Relaxed structures: amorphous SiO2/HfO2 with an oxide layer of 75% Bi and 25% B

Each slab has the added oxide between SiO2 below and HfO2 above. Learned potentials melted, quenched and relaxed it. DFT then relaxed only its middle, for up to 12 steps.

A slab (B2Bi6Hf24O108Si24), relaxed in r2SCAN:
164
Lattice="10.5 0 0 0 10.5 0 0 0 29" pbc="T T F"
O 4.413 2.258 5.015
O 3.94 5.146 5.066
O 2.058 3.404 5.204
O 4.41 7.723 5.32
O 5.436 10.142 5.407
O 2.868 0.084 5.476
Si 3.628 3.621 5.549
O 1.858 6.798 5.475
O 9.622 7.086 5.524
O 0.536 1.276 5.713
O 7.02 7.79 5.681
Si 4.308 0.776 5.764
Si 3.434 6.524 5.801
O 0.703 9.109 5.894
O 10.113 3.799 6.045
Si 5.616 8.594 5.971
Si 0.883 2.815 6.133
O 7.891 5.193 6.154
Si 0.564 7.515 6.151
Si 1.424 10.497 6.213
Si 8.194 6.815 6.275
Si 8.693 3.921 6.818
O 8.135 2.381 6.866
O 3.928 3.719 7.138
O 4.317 1.161 7.356
O 3.536 6.479 7.411
O 1.507 2.741 7.65
O 5.439 8.671 7.587
O 0.491 7.145 7.748
O 1.609 0.13 7.835
O 6.822 0.281 7.884
O 8.406 7.182 7.855
Si 4.563 2.6 8.093
Si 7.302 1.797 8.15
O 6.127 2.892 8.191
O 8.848 4.271 8.379
Si 1.221 1.483 8.637
Si 6.03 9.64 8.738
Si 9.74 7.282 8.794
O 10.128 1.575 8.852
Si 3.537 6.5 9.018
O 5.122 6.584 9.482
O 9.761 8.763 9.454
O 4.082 2.778 9.599
O 2.965 5.109 9.606
O 7.792 1.76 9.696
O 2.592 7.637 9.721
O 7.016 8.841 9.736
O 4.84 10.222 9.689
Si 8.866 4.707 9.911
O 9.741 6.107 9.946
O 1.844 1.417 10.148
Si 9.308 1.837 10.215
O 7.354 5.077 10.321
Si 3.716 4.045 10.553
O 9.477 3.404 10.739
Si 5.995 5.881 10.67
Si 9.831 9.375 10.949
O 9.644 0.506 11.121
O 4.98 4.777 11.286
Si 2.211 8.057 11.268
Si 6.98 8.592 11.338
Si 4.511 10.141 11.286
O 0.768 8.856 11.488
O 2.759 3.398 11.637
Si 2.438 1.802 11.669
O 6.47 7.082 11.671
O 3.389 9.069 11.671
O 8.545 8.767 11.807
O 3.934 1.045 11.85
O 5.916 9.643 11.975
O 2.211 6.806 12.273
O 1.476 1.583 12.901
O 7.29 1.062 13.457
Bi 0.741 6.316 13.708
O 4.895 3.278 13.816
O 1.464 4.431 13.782
Bi 9.08 0.201 14.082
Hf 5.641 1.562 14.361
O 9.956 2.012 14.644
Hf 1.397 2.703 14.764
Bi 4.173 4.962 14.754
O 4.637 10.424 14.98
O 2.968 1.545 15.194
B 3.302 0.227 15.291
O 1.758 6.84 15.428
O 2.384 9.766 15.595
O 6.664 2.355 15.875
B 6.926 3.713 15.914
O 8.22 4.087 15.858
O 2.822 4.008 15.98
O 8.514 0.234 16.067
O 5.857 4.583 16.187
Hf 9.14 2.194 16.632
O 0.483 3.239 16.649
Bi 8.909 6.327 16.712
Hf 1.877 8.312 16.794
O 10.359 8.434 17.026
O 3.744 7.754 17.37
Bi 5.465 9.242 17.388
O 7.807 7.976 17.587
O 10.324 0.808 17.705
Hf 1.91 4.415 17.738
O 4.004 0.178 17.908
O 0.203 5.739 17.901
O 3.808 5.317 18.093
O 7.386 5.589 18.119
Hf 9.067 9.684 18.077
O 8.204 2.672 18.324
O 7.181 10.45 18.268
Hf 5.646 4.551 18.37
O 2.517 2.89 18.757
O 5.469 2.732 19.032
O 1.859 8.028 18.959
Hf 3.67 6.998 19.327
O 5.521 8.063 19.266
Hf 3.772 1.358 19.433
Bi 0.342 1.922 19.505
Hf 7.156 1.448 19.554
Hf 0.245 6.896 19.638
Hf 7.422 7.082 19.556
O 9.202 8.303 19.628
O 9.035 0.532 19.993
O 1.951 0.58 20.027
O 1.976 5.674 19.973
O 5.578 5.657 20.021
O 9.02 5.804 20.118
O 5.464 0.449 20.156
O 0.258 1.656 21.692
O 3.759 1.654 21.69
O 7.259 1.653 21.69
O 0.258 6.907 21.7
O 3.757 6.904 21.695
O 7.263 6.903 21.698
O 0.26 4.38 21.892
O 3.759 4.38 21.891
O 7.262 4.378 21.89
O 0.261 9.629 21.889
O 3.761 9.628 21.887
O 7.264 9.627 21.89
Hf 2.011 0.243 22.175
Hf 5.513 0.241 22.174
Hf 9.012 0.243 22.177
Hf 2.01 5.495 22.183
Hf 5.511 5.492 22.181
Hf 9.011 5.494 22.184
Hf 0.259 2.907 23.278
Hf 3.76 2.904 23.276
Hf 7.261 2.904 23.276
Hf 0.261 8.159 23.282
Hf 3.761 8.157 23.279
Hf 7.263 8.156 23.281
O 2.012 1.612 23.646
O 5.51 1.612 23.644
O 9.008 1.611 23.649
O 5.508 6.864 23.649
O 2.009 4.053 23.706
O 5.51 4.053 23.704
O 9.01 4.052 23.706
O 2.016 6.863 23.655
O 9.008 6.861 23.658
O 2.01 9.305 23.702
O 5.512 9.305 23.701
O 9.013 9.303 23.705

A slab (B2Bi6Hf24O108Si24), relaxed in r2SCAN:
164
Lattice="10.5 0 0 0 10.5 0 0 0 30" pbc="T T F"
O 0.461 9.756 5.47
O 0.655 1.933 5.575
O 9.621 7.134 5.665
O 3.019 0.403 5.903
O 9.746 4.379 5.969
Si 1.363 0.512 6.079
Si 9.87 8.713 6.164
O 8.379 9.39 6.153
Si 10.28 2.947 6.56
Si 9.252 5.818 6.613
O 5.738 10.232 6.583
O 7.651 5.815 7.018
O 3.642 8.702 7.021
Si 4.124 10.233 6.96
O 8.962 2.128 7.098
O 4.944 6.432 7.096
Si 7.14 9.61 7.21
O 2.16 6.698 7.559
O 0.056 8.493 7.616
O 1.25 0.537 7.696
Si 3.674 7.267 7.732
Si 6.43 6.566 7.811
O 0.745 3.134 7.876
O 6.796 8.162 7.874
O 10.139 5.967 7.969
Si 0.728 7.141 8.212
O 7.773 0.113 8.324
O 4.055 0.388 8.454
Si 8.644 1.46 8.55
Si 0.999 1.764 8.732
O 7.695 2.547 9.337
O 6.143 5.999 9.333
O 3.961 7.389 9.327
O 10.046 1.389 9.402
O 5.039 2.426 9.569
Si 3.838 1.359 9.725
O 2.289 1.915 9.687
O 0.875 7.304 9.822
Si 4.936 6.51 10.294
O 9.705 9.262 10.257
Si 6.467 2.272 10.389
O 6.807 0.787 10.916
Bi 7.7 9.363 10.884
Si 0.072 8.106 11.004
O 4.382 5.242 11.105
O 4.045 0.68 11.164
O 5.476 7.623 11.322
O 6.218 3.369 11.582
O 9.492 7.183 11.852
O 1.122 8.74 12.076
Si 4.969 4.205 12.248
O 3.675 3.322 12.702
O 8.724 9.79 12.726
Si 4.313 0.461 12.755
Si 5.149 8.065 12.852
O 4.241 9.371 12.908
Bi 0.507 0.075 13.025
Bi 9.45 3.593 13.18
O 6.638 8.394 13.35
O 8.167 1.88 13.377
O 1.084 2.66 13.437
Si 9.379 6.638 13.443
O 2.963 0.984 13.496
O 5.628 1.048 13.465
O 8.307 5.449 13.522
O 5.537 4.945 13.554
O 4.248 6.98 13.578
Si 2.655 2.599 13.77
O 0.341 6.078 13.831
Si 7.95 9.095 13.999
Si 7.018 1.3 14.349
O 8.927 7.892 14.438
Bi 1.952 7.382 14.508
Si 4.765 5.798 14.793
O 0.898 9.728 14.846
O 7.474 10.302 14.945
O 3.109 5.642 15.151
O 2.87 2.921 15.322
O 9.436 3.506 15.273
O 6.721 2.231 15.61
O 5.527 6.96 15.707
O 5.086 4.536 15.924
Bi 7.266 4.199 16.047
Bi 0.521 2.567 16.358
O 3.093 8.519 16.355
O 0.581 7.483 16.591
Hf 3.225 4.364 16.806
Hf 1.154 9.522 16.877
O 9.901 0.057 16.992
O 9.172 5.909 16.996
O 2.41 0.584 17.093
O 1.274 4.358 17.105
B 10.259 6.664 17.313
Hf 4.693 7.866 17.272
O 5.136 0.686 17.456
Si 3.655 1.1 17.942
O 3.783 6.063 17.895
B 6.266 0.151 18.058
O 3.607 2.742 18.094
O 6.291 9.274 18.114
O 7.309 3.968 18.338
O 7.295 0.959 18.567
O 10.369 2.3 18.575
O 10.359 6.718 18.733
O 6.831 6.88 18.717
Hf 9.397 0.459 18.832
Hf 8.387 5.715 18.912
O 3.664 8.298 19.03
O 0.663 9.575 19.009
O 3.477 0.685 19.509
Hf 3.514 6.188 19.9
O 8.745 9.358 19.898
Hf 7.251 2.783 20.029
O 2.009 4.499 20.016
O 4.631 4.583 20.079
Hf 6.936 8.344 20.112
Hf 3.574 2.938 20.228
Hf 0.323 3.386 20.234
Hf 10.481 8.11 20.188
O 8.941 4.271 20.253
Hf 3.842 9.476 20.546
O 8.838 1.702 20.632
O 5.66 9.835 20.625
O 5.438 2.118 20.668
O 8.689 7.007 20.67
O 1.811 7.244 20.728
O 1.714 2.007 20.777
O 5.15 7.192 20.772
O 0.053 3.114 22.341
O 3.55 3.116 22.338
O 7.052 3.117 22.339
O 0.056 8.367 22.334
O 3.554 8.366 22.336
O 7.056 8.367 22.335
O 0.053 0.588 22.535
O 3.552 0.589 22.531
O 7.055 0.591 22.533
O 0.05 5.839 22.535
O 3.554 5.839 22.534
O 7.051 5.839 22.533
Hf 1.802 1.703 22.823
Hf 5.304 1.704 22.82
Hf 8.804 1.704 22.824
Hf 1.802 6.953 22.819
Hf 5.303 6.954 22.82
Hf 8.8 6.953 22.821
Hf 0.051 4.367 23.925
Hf 3.552 4.366 23.923
Hf 7.05 4.367 23.923
Hf 0.053 9.614 23.922
Hf 3.552 9.617 23.921
Hf 7.054 9.617 23.921
O 1.803 0.262 24.348
O 5.302 0.263 24.345
O 8.802 0.263 24.35
O 1.803 3.071 24.295
O 5.302 3.07 24.293
O 8.804 3.072 24.296
O 1.802 5.512 24.346
O 5.302 5.513 24.348
O 8.799 5.513 24.349
O 1.802 8.321 24.29
O 5.305 8.323 24.291
O 8.803 8.322 24.292

A slab (B2Bi6Hf24O108Si24), relaxed in r2SCAN:
164
Lattice="10.5 0 0 0 10.5 0 0 0 30" pbc="T T F"
O 3.448 8.718 5.471
O 0.634 7.739 5.626
O 6.03 9.548 5.601
O 8.596 8.468 5.96
O 4.009 0.845 6.068
O 7.993 0.663 6.233
Si 2.166 7.961 6.197
Si 4.506 9.771 6.183
O 9.42 3.087 6.351
O 9.349 5.873 6.443
O 2.666 6.396 6.423
Si 7.485 9.611 6.374
O 3.148 3.468 6.535
Si 9.773 7.464 6.516
O 10.472 0.589 6.617
Si 9.185 1.55 6.911
Si 3.411 1.947 7.13
Si 2.521 4.906 7.131
Si 9.834 4.478 7.156
O 0.948 4.583 7.305
O 1.863 9.152 7.312
Si 1.078 0.036 7.673
O 2.069 1.305 7.788
O 4.611 9.432 7.78
O 7.209 9.273 7.937
O 10.144 7.732 8.092
O 4.399 2.02 8.428
O 8.902 1.745 8.511
O 3.348 5.159 8.489
O 9.188 4.302 8.645
Si 5.838 8.989 8.735
O 0.243 10.16 9.013
O 5.655 7.423 9.123
Si 10.456 8.618 9.394
Si 9.36 2.947 9.529
O 0.417 2.612 9.915
Si 3.916 1.903 10.032
Si 3.453 4.885 10.065
O 1.272 8.029 10.066
O 5.862 9.673 10.186
O 9.227 8.811 10.438
O 2.544 1.059 10.506
O 3.399 3.357 10.478
O 4.861 5.45 10.598
Si 5.164 7.033 10.644
O 2.201 5.663 10.719
O 5.224 1.493 10.878
O 8.501 3.163 10.866
Si 1.111 1.669 11.045
O 3.734 7.773 10.984
Si 2.202 7.237 11.094
Si 6.077 0.208 11.416
O 7.788 0.47 11.362
O 10.444 0.555 11.477
Si 9.161 10.019 11.511
O 6.214 7.255 11.858
O 1.278 2.599 12.375
O 1.525 7.396 12.543
Bi 8.513 2.335 12.739
O 5.762 10.293 12.893
O 9.126 9.383 12.959
O 6.645 3.129 13.133
O 2.194 4.985 13.42
Si 6.261 7.174 13.481
Si 1.782 3.427 13.687
Si 1.493 6.41 13.823
O 7.617 7.856 14.022
O 6.242 5.629 14.062
B 8.705 8.702 14.066
O 8.582 4.356 14.165
O 4.953 7.849 14.164
Si 6.924 4.184 14.34
O 10.473 6.085 14.287
O 2.978 2.683 14.441
O 0.46 3.525 14.688
Si 9.919 4.759 15.048
O 2.219 7.17 15.029
Bi 4.97 10.184 15.099
O 9.342 8.925 15.226
O 2.204 0.081 15.511
O 6.927 0.383 15.612
O 6.702 3.524 15.777
Bi 4.148 6.878 15.955
Bi 2.535 1.963 16.389
O 9.624 4.917 16.592
Bi 1.244 9.082 16.586
O 4.604 1.434 16.783
O 5.564 8.549 16.773
Bi 7.975 9.367 16.87
O 8.975 0.855 17.009
Hf 7.157 1.985 17.026
O 3.156 8.407 17.077
O 1.191 0.107 18.308
O 8.52 2.895 18.342
O 1.002 6.201 18.343
O 6.624 0.43 18.405
O 0.581 3.11 18.601
O 6.027 3.148 18.552
O 3.463 3.199 18.599
Hf 9.999 4.99 18.613
O 3.598 6.43 18.565
O 6.06 6.501 18.671
Hf 4.601 8.241 18.74
Hf 9.93 1.337 18.823
O 3.904 10.161 18.884
Hf 4.677 1.471 18.975
O 9.111 7.157 19.011
Hf 4.684 4.84 19.109
O 9.202 9.686 19.076
B 9.522 8.368 19.814
O 8.424 4.886 20.011
Hf 1.968 6.549 20.019
Hf 7.379 3.134 20.125
Hf 1.966 3.163 20.127
Hf 7.418 6.683 20.139
Hf 2.151 10.208 20.09
O 3.003 8.309 20.182
Hf 7.431 10.187 20.229
O 5.944 8.564 20.328
O 8.531 1.417 20.372
O 3.169 1.472 20.399
O 0.382 8.347 20.388
O 0.598 4.881 20.543
O 3.175 4.872 20.469
O 0.671 1.34 20.559
O 5.935 1.421 20.615
O 5.953 4.802 20.639
O 8.441 8.413 20.82
O 7.008 3.143 22.233
O 1.759 3.153 22.232
O 1.761 6.641 22.227
O 7.01 6.645 22.23
O 1.761 10.144 22.231
O 7.011 10.139 22.232
O 4.483 3.142 22.426
O 9.731 3.147 22.423
O 4.485 6.642 22.423
O 9.735 6.645 22.42
O 4.485 10.142 22.423
O 9.736 10.148 22.425
Hf 0.349 1.398 22.716
Hf 5.6 1.392 22.716
Hf 0.352 4.896 22.713
Hf 5.6 4.894 22.715
Hf 0.352 8.394 22.711
Hf 5.603 8.392 22.716
Hf 3.015 3.144 23.814
Hf 8.265 3.144 23.816
Hf 3.016 6.642 23.811
Hf 8.268 6.643 23.813
Hf 3.016 10.141 23.813
Hf 8.266 10.142 23.814
O 1.722 1.4 24.185
O 4.162 1.391 24.238
O 6.972 1.393 24.186
O 9.413 1.395 24.241
O 1.724 4.9 24.189
O 4.165 4.893 24.239
O 6.975 4.897 24.186
O 9.416 4.895 24.239
O 1.724 8.393 24.183
O 4.165 8.392 24.239
O 6.975 8.394 24.189
O 9.416 8.393 24.235

A slab (B2Bi6Hf24O108Si24), relaxed in r2SCAN:
164
Lattice="10.5 0 0 0 10.5 0 0 0 29" pbc="T T F"
O 0.962 0.732 5.305
O 6.463 9.793 5.252
O 8.982 10.395 5.313
O 3.79 0.089 5.533
O 8.366 7.775 5.49
O 9.45 2.54 5.553
O 7.145 3.904 5.633
Si 7.912 9.303 5.831
Si 9.97 1.032 5.913
O 9.337 5.275 5.863
O 4.889 5.607 5.936
O 4.597 8.189 5.98
Si 5.062 9.721 6.09
Si 2.286 0.317 6.169
O 4.737 3.018 6.176
Si 8.681 3.822 6.2
Si 5.747 4.28 6.367
Si 9.066 6.73 6.544
Si 4.341 6.861 6.841
O 0.046 7.358 6.875
O 1.889 9.407 6.881
O 2.49 1.681 7.043
O 2.732 6.909 7.186
Si 3.699 2.698 7.365
Si 1.471 7.931 7.438
O 9.979 0.842 7.529
O 7.829 9.237 7.464
O 5.452 10.163 7.629
O 8.748 3.639 7.82
O 8.011 6.479 7.804
O 3.157 4.156 7.906
O 6.177 4.528 7.918
O 5.326 6.929 8.15
O 0.675 4.201 8.544
Si 6.609 5.971 8.525
Si 6.807 9.943 8.519
O 4.516 2.015 8.584
O 7.719 0.731 8.982
Si 9.359 0.728 9.011
O 1.288 8.196 9.034
Si 9.7 3.609 9.116
Si 2.17 4.131 9.2
O 9.871 2.102 9.716
O 9.867 9.895 9.766
O 6.31 9.261 9.861
Si 4.024 1.99 10.101
O 2.546 2.757 10.069
O 6.874 5.978 10.111
O 2.388 5.402 10.183
O 8.89 4.358 10.316
Si 0.502 8.823 10.31
O 4.141 0.457 10.593
Si 5.196 9.742 10.949
O 5.036 2.819 11.018
O 10.231 7.524 10.972
O 4.218 8.459 11.054
Si 7.742 5.137 11.198
O 1.354 9.522 11.451
Si 2.432 5.518 11.799
O 6.611 4.424 12.138
Si 5.111 3.774 12.314
O 3.737 4.684 12.257
O 0.838 5.345 12.277
O 8.675 5.93 12.272
Si 10.169 6.558 12.253
O 6.046 10.15 12.265
O 2.576 6.983 12.54
Si 3.867 8.022 12.564
O 5.125 7.186 13.076
Bi 8.081 9.971 13.129
Bi 1.776 0.092 13.368
O 3.469 9.364 13.395
O 5.003 2.93 13.688
O 10.421 7.362 13.663
O 7.627 8.263 14.199
Bi 5.265 0.873 14.441
O 7.358 0.947 14.362
O 2.779 1.834 14.758
O 2.336 4.692 14.782
Hf 1.583 6.422 14.752
Bi 5.552 7.12 15.109
O 5.074 5.098 15.386
O 3.229 7.382 15.36
Hf 9.128 7.564 15.42
O 1.7 9.922 15.429
O 9.389 9.625 15.48
O 10.221 1.367 15.633
Hf 3.784 3.609 15.624
O 10.207 5.592 15.599
O 7.659 6.12 15.608
Bi 8.336 4.142 15.765
B 9.395 0.356 16.092
O 5.246 2.056 16.185
Hf 1.617 1.391 16.371
O 1.01 7.387 16.491
Hf 2.587 8.78 16.822
O 2.258 3.087 17.127
O 8.648 0.577 17.23
O 4.632 8.73 17.202
O 3.131 0.387 17.418
O 9.115 7.36 17.499
O 6.958 3.892 17.556
O 9.521 4.151 17.607
O 4.401 3.968 17.711
Hf 0.13 5.883 17.721
Hf 5.623 2.276 18.136
Bi 5.437 5.854 18.105
O 6.227 0.233 18.328
O 0.646 0.845 18.301
Si 5.398 9.325 18.491
O 1.76 5.385 18.604
O 1.916 8.977 18.691
O 6.547 8.25 18.849
Hf 8.241 0.513 19.128
B 0.463 1.845 19.19
Hf 2.898 3.909 19.186
Hf 8.252 4.043 19.215
Hf 2.579 0.2 19.326
Hf 8.303 7.473 19.323
O 7.118 5.702 19.403
O 7.193 2.286 19.456
O 4.223 2.139 19.598
O 9.679 2.147 19.636
O 9.625 5.791 19.643
O 9.155 9.288 19.709
O 4.348 9.54 19.7
O 1.582 2.328 19.764
O 4.273 5.424 19.764
O 3.066 0.47 21.396
O 8.319 0.476 21.382
O 3.066 3.959 21.403
O 8.319 3.971 21.382
O 3.068 7.458 21.395
O 8.321 7.469 21.379
O 0.343 0.472 21.591
O 5.589 0.472 21.579
O 0.344 3.97 21.594
O 5.591 3.97 21.585
O 0.347 7.472 21.586
O 5.592 7.468 21.576
Hf 4.471 2.22 21.881
Hf 9.728 2.222 21.873
Hf 4.474 5.718 21.88
Hf 9.729 5.722 21.87
Hf 4.476 9.218 21.873
Hf 9.731 9.222 21.871
Hf 1.811 0.468 22.982
Hf 7.059 0.472 22.964
Hf 1.809 3.967 22.987
Hf 7.063 3.972 22.967
Hf 1.811 7.467 22.98
Hf 7.062 7.471 22.962
O 8.35 2.225 23.339
O 8.351 5.725 23.334
O 3.103 9.213 23.343
O 8.35 9.222 23.331
O 0.659 2.219 23.411
O 3.102 2.212 23.36
O 5.911 2.221 23.401
O 0.658 5.722 23.407
O 3.101 5.716 23.355
O 5.911 5.725 23.401
O 0.66 9.219 23.408
O 5.911 9.222 23.394

A slab (B2Bi6Hf24O108Si24), relaxed in r2SCAN:
164
Lattice="10.5 0 0 0 10.5 0 0 0 30" pbc="T T F"
O 3.967 4.629 5.438
O 3.258 1.998 5.673
O 1.226 3.705 5.729
O 4.621 7.228 5.771
Si 2.859 3.557 6.033
O 6.643 5.344 6.101
Si 5.016 5.669 6.185
O 6.356 9.007 6.435
O 9.648 1.973 6.501
O 9.304 4.615 6.481
O 8.404 7.239 6.539
O 3.869 9.921 6.489
Si 10.417 3.417 6.711
Si 4.815 8.59 6.705
O 8.76 9.915 6.662
Si 3.644 0.997 6.92
Si 8.084 5.656 6.865
Si 7.81 8.662 7.067
Si 8.967 0.831 7.45
O 5.014 1.647 7.508
O 2.965 3.715 7.644
O 4.716 5.544 7.762
O 7.546 1.38 8.008
O 2.458 1.23 8.062
O 0.539 3.223 8.23
O 4.599 8.04 8.234
O 2.336 6.853 8.418
O 8.011 5.58 8.494
Si 2.073 2.758 8.596
O 9.85 0.458 8.744
Si 6.07 1.26 8.655
Si 3.93 6.607 8.66
O 7.625 8.585 8.7
O 5.637 10.237 9.024
O 10.43 6.488 9.218
O 0.984 8.976 9.31
Si 1.235 7.386 9.499
Si 9.103 5.599 9.714
Si 6.705 9.261 9.801
O 5.88 2.263 9.903
Si 0.36 10.339 9.886
O 9.642 4.11 10.011
O 1.849 3.187 10.171
O 4.126 6.182 10.213
O 1.656 0.689 10.407
O 5.971 8.16 10.675
O 7.501 10.239 10.807
Si 0.343 3.484 10.909
O 8.265 6.062 11.017
O 1.899 7.249 10.995
Bi 3.482 0.214 11.194
O 10.175 10.072 11.33
O 10.136 2.164 11.549
Si 5.817 2.715 11.469
Si 3.287 6.586 11.548
O 6.376 4.192 11.675
O 4.227 2.369 11.882
O 0.638 4.647 11.973
Si 7.43 5.371 12.277
O 4.126 7.786 12.35
Si 5.769 7.963 12.27
Si 7.243 0.121 12.378
Si 10.069 0.787 12.433
O 6.53 1.566 12.361
O 3.049 5.355 12.544
O 6.471 6.633 12.778
O 6.312 9.373 12.96
O 8.638 0.385 13.115
O 3.34 0.634 13.195
Si 1.629 4.817 13.248
B 3.968 1.869 13.281
O 8.307 4.806 13.434
O 0.648 0.911 13.601
O 1.745 3.337 13.886
O 1.191 5.993 14.242
O 4.39 2.481 14.34
Si 0.878 2.167 14.688
O 9.946 2.706 15.115
Bi 7.884 3.209 15.148
Bi 2.588 7.327 15.154
O 7.05 1.127 15.523
O 3.778 5.779 15.803
O 1.816 1.599 15.874
Bi 3.83 1.639 16.409
Hf 6.959 9.958 16.43
B 3.415 4.716 16.57
O 1.145 7.59 16.565
Bi 9.748 6.671 16.728
O 5.165 9.217 16.682
O 4.476 3.793 16.819
O 8.498 8.764 16.754
O 8.238 4.271 16.928
O 2.179 4.508 17.078
O 10.277 5.233 18.432
O 3.403 10.451 18.419
O 6.92 10.452 18.361
O 3.18 2.47 18.596
O 6.788 2.546 18.647
O 9.956 7.713 18.611
O 3.396 7.771 18.62
Bi 1.48 9.241 18.567
O 10.061 10.465 18.599
Hf 4.949 9.053 18.722
O 10.271 2.746 18.785
O 6.767 7.937 18.774
Hf 5.051 3.683 18.85
Hf 1.514 3.906 18.927
Hf 8.483 3.894 18.878
Hf 8.522 9.176 18.977
O 6.427 5.078 19.108
O 3.65 4.953 19.419
Hf 3.256 1.16 20.173
Hf 6.78 1.209 20.19
Hf 10.237 1.261 20.181
Hf 10.244 6.464 20.206
Hf 3.114 6.642 20.247
O 1.516 0.116 20.312
O 8.559 5.351 20.342
Hf 6.862 6.627 20.25
O 5.082 10.486 20.281
O 1.416 5.34 20.36
O 8.433 0.067 20.495
O 1.568 2.608 20.648
O 4.989 2.588 20.62
O 8.461 2.6 20.642
O 1.424 7.864 20.586
O 4.989 7.578 20.661
O 8.533 7.883 20.691
O 3.247 1.434 22.334
O 6.744 1.436 22.332
O 10.242 1.434 22.329
O 3.246 6.685 22.332
O 6.74 6.685 22.334
O 10.245 6.684 22.329
O 3.248 3.962 22.525
O 6.741 3.962 22.526
O 10.246 3.959 22.524
O 3.247 9.211 22.525
O 6.743 9.213 22.524
O 10.245 9.211 22.524
Hf 1.497 2.846 22.812
Hf 4.994 2.844 22.816
Hf 8.493 2.846 22.814
Hf 1.495 8.097 22.811
Hf 4.995 8.094 22.815
Hf 8.494 8.097 22.814
Hf 3.247 0.18 23.916
Hf 6.745 0.182 23.916
Hf 10.246 0.184 23.914
Hf 3.246 5.431 23.916
Hf 6.744 5.43 23.918
Hf 10.246 5.431 23.913
O 1.491 1.477 24.286
O 4.998 1.475 24.292
O 8.497 1.476 24.289
O 1.498 4.283 24.34
O 4.993 4.281 24.347
O 8.494 4.282 24.34
O 1.492 6.725 24.283
O 4.995 6.724 24.29
O 8.496 6.722 24.284
O 1.497 9.536 24.337
O 4.996 9.532 24.343
O 8.494 9.533 24.34

A slab (B2Bi6Hf24O108Si24), relaxed in r2SCAN:
164
Lattice="10.5 0 0 0 10.5 0 0 0 30" pbc="T T F"
O 2.502 4.258 5.329
O 5.231 5.897 5.551
O 10.445 3.09 5.747
Si 3.899 4.96 5.979
O 7.493 2.953 6.173
O 7.966 6.501 6.208
Si 1.437 3.488 6.342
O 4.702 3.563 6.306
Si 9.06 3.06 6.688
Si 6.396 6.218 6.695
O 0.376 6.528 6.721
O 2.119 2.193 7.006
O 3.147 6.063 6.951
Si 6.14 3.351 7.055
Si 9.309 6.097 7.091
O 9.16 4.525 7.332
O 6.425 4.864 7.632
Si 1.668 5.991 7.641
O 5.918 7.503 7.551
O 9.197 1.808 7.721
O 1.319 4.409 7.702
O 5.834 2.175 8.125
O 5.696 10.062 8.29
O 3.481 0.656 8.371
O 9.209 6.753 8.539
Si 2.323 1.757 8.559
Si 6.169 8.598 8.71
Si 5.029 0.92 8.79
O 7.749 8.847 8.902
O 0.892 1.212 9.08
O 1.892 6.64 9.121
Si 9.854 1.72 9.204
O 3.027 2.943 9.486
Si 8.453 7.581 9.667
O 10.056 3.123 9.889
O 9.237 0.523 10.117
O 5.298 8.316 10.096
O 5.341 4.371 10.2
O 5.018 1.603 10.33
O 7.26 6.612 10.263
Si 4.307 3.115 10.501
O 7.911 4.189 10.47
Si 1.347 6.165 10.597
O 10.324 5.559 10.664
O 9.461 8.325 10.666
Si 6.668 5.157 10.804
Si 9.469 4.207 10.896
O 2.349 5.052 11.17
Si 9.764 9.842 11.189
O 0.854 9.917 11.523
O 1.421 7.408 11.561
Si 5.035 8.74 11.662
O 3.429 9.045 11.913
O 5.835 10.08 12.02
Bi 7.302 1.043 12.094
O 3.868 3.31 12.073
Si 1.823 8.789 12.247
O 9.514 3.659 12.399
O 6.472 5.282 12.391
O 8.801 10.14 12.438
Si 2.73 4.418 12.624
O 5.506 7.63 12.768
O 1.519 3.474 13.154
Si 6.457 6.468 13.524
Bi 3.651 1.005 13.667
Si 0.007 3.762 13.703
O 3.127 5.495 13.71
O 1.568 8.698 13.817
O 7.082 1.054 14.148
O 7.903 6.883 14.051
O 1.742 0.805 14.406
O 10.376 5.164 14.43
O 10.011 2.565 14.673
O 5.516 6.049 14.79
Bi 3.613 7.164 15.036
O 4.478 10.185 15.24
O 4.191 2.017 15.428
O 7.624 4.048 15.429
Hf 0.755 9.953 15.378
O 9.272 10.359 15.351
Hf 8.21 2.194 15.519
Bi 7.274 9.719 15.5
Hf 9.07 6.075 15.734
B 4.207 0.8 16.107
O 10.243 7.625 16.335
O 2.045 8.666 16.468
O 7.045 0.918 16.712
Bi 6.129 4.979 16.797
O 7.456 6.507 16.833
Bi 0.613 2.917 16.977
O 1.009 0.591 17.086
O 4.433 6.636 17.06
O 9.65 4.882 17.247
O 9.15 2.174 17.314
Si 1.066 7.638 17.316
O 3.809 0.67 17.37
O 1.723 6.187 17.569
Hf 2.361 10.403 18.453
Si 4.478 7.247 18.561
O 3.772 8.732 18.629
Hf 7.936 1.061 18.683
O 0.86 8.574 18.662
O 3.541 3.592 18.768
O 7.668 9.643 18.782
O 0.539 3.695 18.971
O 7.312 4.334 19.219
O 5.94 7.358 19.196
Hf 9.281 5.028 19.312
Hf 2.264 5.058 19.307
O 6.413 2.13 19.403
O 1.812 1.436 19.651
O 3.595 6.499 19.715
O 8.884 6.92 19.742
O 9.414 1.273 19.933
B 6.472 3.439 19.869
O 3.935 0.392 20.072
O 0.663 6.011 20.142
Hf 7.484 8.318 20.213
Hf 3.829 2.45 20.358
Hf 0.312 2.422 20.608
Hf 0.283 7.917 20.555
Hf 4.02 8.999 20.64
O 5.529 3.724 20.837
O 2.27 3.731 21.009
O 9.436 3.929 20.976
O 2.034 9.04 20.994
O 9.242 9.082 21.046
O 5.902 9.252 21.109
O 0.469 2.594 22.667
O 3.967 2.594 22.668
O 7.469 2.597 22.667
O 0.47 7.845 22.669
O 3.968 7.845 22.67
O 7.472 7.846 22.669
O 0.475 5.122 22.864
O 3.973 5.121 22.864
O 7.474 5.123 22.861
O 0.473 10.37 22.863
O 3.972 10.37 22.864
O 7.473 10.372 22.861
Hf 2.223 4.006 23.153
Hf 5.724 4.008 23.151
Hf 9.223 4.008 23.151
Hf 2.222 9.257 23.155
Hf 5.723 9.258 23.153
Hf 9.223 9.258 23.154
Hf 7.474 1.344 24.25
Hf 0.473 1.343 24.251
Hf 3.974 1.343 24.252
Hf 0.475 6.593 24.254
Hf 3.975 6.591 24.254
Hf 7.475 6.592 24.253
O 2.22 2.636 24.626
O 5.721 2.637 24.622
O 9.22 2.637 24.623
O 2.22 7.886 24.629
O 5.721 7.887 24.625
O 9.223 7.887 24.627
O 2.224 0.195 24.678
O 5.725 0.196 24.677
O 9.223 0.196 24.677
O 2.226 5.444 24.679
O 5.726 5.446 24.677
O 9.224 5.446 24.677
